Relaxed structures from a DFT study of TiNF2 adsorbed on N/Ti-terminated TiN(100)

They can include metastable forms and reference structures, such as a clean host or a free molecule. Learned potentials proposed many of the starting structures, and made any amorphous part.

A slab (F2N49Ti49), relaxed in rev-vdW-DF2 with the first 48 atoms held:
100
Lattice="10.7848 0 0 -4.148 9.9552 0 0 0 22.5" pbc="T T F"
N 0.01 0 6
Ti 2.084 0.415 6
N 4.158 0.83 6
Ti 6.232 1.244 6
N 8.306 1.659 6
Ti -0.405 2.074 6
N 1.669 2.489 6
Ti 3.743 2.904 6
N 5.817 3.318 6
Ti 7.891 3.733 6
N -0.82 4.148 6
Ti 1.254 4.563 6
N 3.328 4.978 6
Ti 5.402 5.392 6
N 7.476 5.807 6
Ti -1.234 6.222 6
N 0.84 6.637 6
Ti 2.914 7.052 6
N 4.988 7.466 6
Ti 7.062 7.881 6
N -1.649 8.296 6
Ti 0.425 8.711 6
N 2.499 9.126 6
Ti 4.573 9.54 6
Ti 0.01 0 8.115
N 2.084 0.415 8.115
Ti 4.158 0.83 8.115
N 6.232 1.244 8.115
Ti 8.306 1.659 8.115
N -0.405 2.074 8.115
Ti 1.669 2.489 8.115
N 3.743 2.904 8.115
Ti 5.817 3.318 8.115
N 7.891 3.733 8.115
Ti -0.82 4.148 8.115
N 1.254 4.563 8.115
Ti 3.328 4.978 8.115
N 5.402 5.392 8.115
Ti 7.476 5.807 8.115
N -1.234 6.222 8.115
Ti 0.84 6.637 8.115
N 2.914 7.052 8.115
Ti 4.988 7.466 8.115
N 7.062 7.881 8.115
Ti -1.649 8.296 8.115
N 0.425 8.711 8.115
Ti 2.499 9.126 8.115
N 4.573 9.54 8.115
N 0.01 0.006 10.229
Ti 2.077 0.368 10.229
N 4.156 0.827 10.244
Ti 6.238 1.241 10.214
N 8.306 1.655 10.236
Ti -0.404 2.047 10.222
N 1.673 2.485 10.241
Ti 3.748 2.905 10.213
N 5.818 3.317 10.237
Ti 7.888 3.733 10.216
N -0.817 4.152 10.237
Ti 1.258 4.577 10.206
N 3.329 4.977 10.236
Ti 5.399 5.406 10.222
N 7.476 5.814 10.244
Ti -1.246 6.269 10.209
N 0.841 6.639 10.239
Ti 2.928 7.054 10.229
Ti 0.389 8.698 10.22
N 2.495 9.124 10.25
Ti 4.598 9.526 10.237
N 4.995 7.467 10.268
Ti 7.075 7.912 10.303
N -1.653 8.294 10.277
Ti 4.155 0.834 12.235
Ti 8.285 1.676 12.227
Ti 1.687 2.519 12.224
Ti 5.807 3.31 12.226
Ti -0.803 4.137 12.218
Ti 3.328 4.961 12.23
Ti 7.498 5.729 12.233
Ti 0.86 6.623 12.23
Ti 2.499 9.14 12.236
Ti -0.005 0.117 12.295
N 2.101 0.44 12.339
N -1.217 6.194 12.32
Ti 4.903 7.416 12.333
N 6.229 1.241 12.379
N -0.408 2.119 12.35
N 3.745 2.898 12.379
N 7.892 3.735 12.382
N 1.257 4.561 12.373
N 5.408 5.371 12.35
N 2.902 7.045 12.393
N 7.046 7.909 12.409
N 0.437 8.711 12.379
N 4.553 9.551 12.36
Ti -1.58 8.254 12.658
Ti 7.011 8.256 14.349
F -0.026 0.155 14.441
F 5.368 7.221 14.539
N -2.018 8.053 14.461

A slab (F2N49Ti49), relaxed in rev-vdW-DF2 with the first 48 atoms held:
100
Lattice="10.7848 0 0 -4.148 9.9552 0 0 0 22.5" pbc="T T F"
N 0.01 0 6
Ti 2.084 0.415 6
N 4.158 0.83 6
Ti 6.232 1.244 6
N 8.306 1.659 6
Ti -0.405 2.074 6
N 1.669 2.489 6
Ti 3.743 2.904 6
N 5.817 3.318 6
Ti 7.891 3.733 6
N -0.82 4.148 6
Ti 1.254 4.563 6
N 3.328 4.978 6
Ti 5.402 5.392 6
N 7.476 5.807 6
Ti -1.234 6.222 6
N 0.84 6.637 6
Ti 2.914 7.052 6
N 4.988 7.466 6
Ti 7.062 7.881 6
N -1.649 8.296 6
Ti 0.425 8.711 6
N 2.499 9.126 6
Ti 4.573 9.54 6
Ti 0.01 0 8.115
N 2.084 0.415 8.115
Ti 4.158 0.83 8.115
N 6.232 1.244 8.115
Ti 8.306 1.659 8.115
N -0.405 2.074 8.115
Ti 1.669 2.489 8.115
N 3.743 2.904 8.115
Ti 5.817 3.318 8.115
N 7.891 3.733 8.115
Ti -0.82 4.148 8.115
N 1.254 4.563 8.115
Ti 3.328 4.978 8.115
N 5.402 5.392 8.115
Ti 7.476 5.807 8.115
N -1.234 6.222 8.115
Ti 0.84 6.637 8.115
N 2.914 7.052 8.115
Ti 4.988 7.466 8.115
N 7.062 7.881 8.115
Ti -1.649 8.296 8.115
N 0.425 8.711 8.115
Ti 2.499 9.126 8.115
N 4.573 9.54 8.115
Ti 2.115 0.426 10.208
N 8.298 1.657 10.238
Ti -0.407 2.077 10.215
N 1.674 2.491 10.238
Ti 3.768 2.877 10.224
Ti 7.876 3.733 10.22
N -0.82 4.148 10.234
Ti 1.258 4.556 10.208
N 3.329 4.976 10.244
Ti 5.407 5.377 10.229
N 7.476 5.809 10.238
Ti -1.236 6.216 10.213
N 0.84 6.641 10.242
Ti 2.914 7.079 10.228
N 4.987 7.464 10.239
Ti 7.053 7.875 10.21
N -1.648 8.295 10.239
Ti 0.442 8.743 10.223
Ti 4.544 9.536 10.217
N -4.137 9.953 10.236
N 4.156 0.83 10.273
Ti 6.206 1.236 10.303
N 5.817 3.317 10.266
N 2.498 9.129 10.264
Ti 8.394 1.68 12.221
Ti 1.649 2.506 12.228
Ti -0.814 4.162 12.224
Ti 3.312 4.992 12.229
Ti 7.489 5.816 12.231
Ti 0.827 6.623 12.228
Ti 5.005 7.459 12.231
Ti -1.659 8.273 12.226
Ti -4.133 9.941 12.218
N 3.718 2.935 12.323
Ti 5.815 3.405 12.346
N 0.41 8.672 12.324
Ti 2.53 9.048 12.346
N 4.594 9.545 12.348
N 2.046 0.404 12.352
N -0.4 2.076 12.383
N 7.914 3.74 12.352
N 1.254 4.565 12.376
N 5.403 5.406 12.387
N -1.233 6.222 12.379
N 2.914 7.039 12.385
N 7.063 7.881 12.377
Ti 4.042 0.807 12.506
N 6.239 1.248 12.451
N 4.299 0.857 14.381
Ti 5.983 1.195 14.396
F 6.063 3.138 14.507
F 2.653 9.384 14.504
